Relaxed crystal structures

Ta4SiB4 (Immm), relaxed in r2SCAN:
{"group": "Immm", "cell": {"a": 3.305, "b": 3.145, "c": 19.65}, "sites": [["Si", "2a", 0, 0, 0], ["Ta", "4i", 0, 0, 0.4258], ["Ta", "4j", 0.5, 0, 0.2033], ["B", "4i", 0, 0, 0.1157], ["B", "4j", 0.5, 0, 0.3338]]}

Ta2SiB2 (Pmmn), relaxed in r2SCAN:
{"group": "Pmmn", "origin": 2, "cell": {"a": 3.274, "b": 3.157, "c": 11.073}, "sites": [["Si", "2a", 0.25, 0.25, 0.0577], ["Ta", "2a", 0.25, 0.25, 0.8155], ["B", "2a", 0.25, 0.25, 0.2633], ["B", "2b", 0.25, 0.75, 0.3501], ["Ta", "2b", 0.25, 0.75, 0.5823]]}

Ta4SiB5 (Cmcm), relaxed in r2SCAN:
{"group": "Cmcm", "cell": {"a": 3.276, "b": 41.539, "c": 3.141}, "sites": [["Si", "4c", 0, 0.2654, 0.25], ["Ta", "4c", 0, 0.2006, 0.25], ["Ta", "4c", 0, 0.8635, 0.25], ["Ta", "4c", 0, 0.074, 0.25], ["Ta", "4c", 0, 0.4696, 0.25], ["B", "4c", 0, 0.3202, 0.25], ["B", "4c", 0, 0.6583, 0.25], ["B", "4c", 0, 0.615, 0.25], ["B", "4c", 0, 0.4086, 0.25], ["B", "4c", 0, 0.0129, 0.25]]}

Ta3SiB4 (P-6m2), relaxed in r2SCAN:
{"group": "P-6m2", "cell": {"a": 3.142, "c": 10.122}, "sites": [["Si", "1c", "1/3", "2/3", 0], ["Ta", "2g", 0, 0, 0.1838], ["Ta", "1b", 0, 0, 0.5], ["B", "2h", "1/3", "2/3", 0.3391], ["B", "2i", "2/3", "1/3", 0.3366]]}

Ta8Si3B12 (P-62m), relaxed in r2SCAN:
{"group": "P-62m", "cell": {"a": 5.313, "c": 10.442}, "sites": [["Si", "3f", 0.3339, 0, 0], ["Ta", "2e", 0, 0, 0.1889], ["Ta", "4h", "1/3", "2/3", 0.187], ["Ta", "2d", "1/3", "2/3", 0.5], ["B", "6i", 0.3299, 0, 0.3446], ["B", "6i", 0.6702, 0, 0.3437]]}

Ta3WSiB4 (Pmmn), relaxed in r2SCAN:
{"group": "Pmmn", "origin": 2, "cell": {"a": 3.265, "b": 3.146, "c": 19.512}, "sites": [["Si", "2a", 0.25, 0.25, 0.0323], ["W", "2a", 0.25, 0.25, 0.9001], ["B", "2a", 0.25, 0.25, 0.1448], ["B", "2b", 0.25, 0.75, 0.1947], ["Ta", "2b", 0.25, 0.75, 0.769], ["Ta", "2b", 0.25, 0.75, 0.3242], ["B", "2b", 0.25, 0.75, 0.6385], ["B", "2a", 0.25, 0.25, 0.5838], ["Ta", "2a", 0.25, 0.25, 0.4537]]}

Ta9Si2B9 (Cmmm), relaxed in r2SCAN:
{"group": "Cmmm", "cell": {"a": 3.16, "b": 89.507, "c": 3.28}, "sites": [["Si", "4j", 0, 0.4874, 0.5], ["Si", "4i", 0, 0.025, 0], ["Ta", "4j", 0, 0.4585, 0.5], ["Ta", "4j", 0, 0.0701, 0.5], ["Ta", "4i", 0, 0.4095, 0], ["Ta", "4i", 0, 0.1187, 0], ["Ta", "4j", 0, 0.3611, 0.5], ["Ta", "4j", 0, 0.1672, 0.5], ["Ta", "4i", 0, 0.3126, 0], ["Ta", "4i", 0, 0.2156, 0], ["Ta", "4j", 0, 0.2641, 0.5], ["B", "4i", 0, 0.051, 0], ["B", "4i", 0, 0.4382, 0], ["B", "4j", 0, 0.0988, 0.5], ["B", "4j", 0, 0.3896, 0.5], ["B", "4i", 0, 0.1472, 0], ["B", "4i", 0, 0.3411, 0], ["B", "4j", 0, 0.1957, 0.5], ["B", "4j", 0, 0.2926, 0.5], ["B", "4i", 0, 0.2442, 0]]}

Ti2Ta14WSi4B18 (Cmmm), relaxed in r2SCAN:
{"group": "Cmmm", "cell": {"a": 3.144, "b": 83.616, "c": 3.271}, "sites": [["W", "2a", 0, 0, 0], ["Si", "4j", 0, 0.4842, 0.5], ["Si", "4i", 0, 0.0311, 0], ["Ti", "4j", 0, 0.4526, 0.5], ["Ta", "4j", 0, 0.0782, 0.5], ["Ta", "4j", 0, 0.3908, 0.5], ["Ta", "4i", 0, 0.1309, 0], ["Ta", "4i", 0, 0.3388, 0], ["Ta", "4j", 0, 0.1829, 0.5], ["Ta", "4j", 0, 0.2869, 0.5], ["Ta", "4i", 0, 0.2349, 0], ["B", "4i", 0, 0.0567, 0], ["B", "4i", 0, 0.4328, 0], ["B", "4i", 0, 0.4111, 0], ["B", "4i", 0, 0.1004, 0], ["B", "4j", 0, 0.3601, 0.5], ["B", "4j", 0, 0.1523, 0.5], ["B", "4i", 0, 0.3082, 0], ["B", "4i", 0, 0.2043, 0], ["B", "4j", 0, 0.2563, 0.5]]}

TiTa11WSi3B14 (Pmmn), relaxed in r2SCAN:
{"group": "Pmmn", "origin": 2, "cell": {"a": 3.274, "b": 3.147, "c": 64.026}, "sites": [["Si", "2a", 0.25, 0.25, 0.0104], ["W", "2a", 0.25, 0.25, 0.9696], ["Si", "2a", 0.25, 0.25, 0.0513], ["Si", "2a", 0.25, 0.25, 0.9288], ["Ti", "2a", 0.25, 0.25, 0.0925], ["B", "2a", 0.25, 0.25, 0.8952], ["B", "2b", 0.25, 0.75, 0.8804], ["Ta", "2b", 0.25, 0.75, 0.1316], ["Ta", "2b", 0.25, 0.75, 0.84], ["B", "2b", 0.25, 0.75, 0.1713], ["B", "2a", 0.25, 0.25, 0.1865], ["Ta", "2a", 0.25, 0.25, 0.7995], ["B", "2a", 0.25, 0.25, 0.2145], ["B", "2b", 0.25, 0.75, 0.2297], ["Ta", "2b", 0.25, 0.75, 0.759], ["Ta", "2b", 0.25, 0.75, 0.2693], ["B", "2b", 0.25, 0.75, 0.7193], ["B", "2a", 0.25, 0.25, 0.7027], ["Ta", "2a", 0.25, 0.25, 0.3087], ["Ta", "2a", 0.25, 0.25, 0.663], ["B", "2a", 0.25, 0.25, 0.3483], ["B", "2b", 0.25, 0.75, 0.3635], ["Ta", "2b", 0.25, 0.75, 0.6225], ["B", "2b", 0.25, 0.75, 0.3916], ["B", "2a", 0.25, 0.25, 0.4067], ["Ta", "2a", 0.25, 0.25, 0.582], ["Ta", "2a", 0.25, 0.25, 0.4464], ["B", "2a", 0.25, 0.25, 0.542], ["B", "2b", 0.25, 0.75, 0.5257], ["Ta", "2b", 0.25, 0.75, 0.4858]]}

TiTa11WSi3B14 (Pmmn), relaxed in PBEsol:
{"group": "Pmmn", "origin": 2, "cell": {"a": 3.26, "b": 3.137, "c": 63.862}, "sites": [["Si", "2a", 0.25, 0.25, 0.0104], ["W", "2a", 0.25, 0.25, 0.9694], ["Si", "2a", 0.25, 0.25, 0.0516], ["Si", "2a", 0.25, 0.25, 0.9285], ["Ti", "2a", 0.25, 0.25, 0.0929], ["B", "2a", 0.25, 0.25, 0.8948], ["B", "2b", 0.25, 0.75, 0.8801], ["Ta", "2b", 0.25, 0.75, 0.1318], ["Ta", "2b", 0.25, 0.75, 0.8398], ["B", "2b", 0.25, 0.75, 0.1716], ["B", "2a", 0.25, 0.25, 0.1867], ["Ta", "2a", 0.25, 0.25, 0.7993], ["B", "2a", 0.25, 0.25, 0.2148], ["B", "2b", 0.25, 0.75, 0.2299], ["Ta", "2b", 0.25, 0.75, 0.7588], ["Ta", "2b", 0.25, 0.75, 0.2695], ["B", "2b", 0.25, 0.75, 0.7191], ["B", "2a", 0.25, 0.25, 0.7026], ["Ta", "2a", 0.25, 0.25, 0.3088], ["Ta", "2a", 0.25, 0.25, 0.6629], ["B", "2a", 0.25, 0.25, 0.3484], ["B", "2b", 0.25, 0.75, 0.3636], ["Ta", "2b", 0.25, 0.75, 0.6224], ["B", "2b", 0.25, 0.75, 0.3917], ["B", "2a", 0.25, 0.25, 0.4068], ["Ta", "2a", 0.25, 0.25, 0.5819], ["Ta", "2a", 0.25, 0.25, 0.4464], ["B", "2a", 0.25, 0.25, 0.542], ["B", "2b", 0.25, 0.75, 0.5256], ["Ta", "2b", 0.25, 0.75, 0.4859]]}
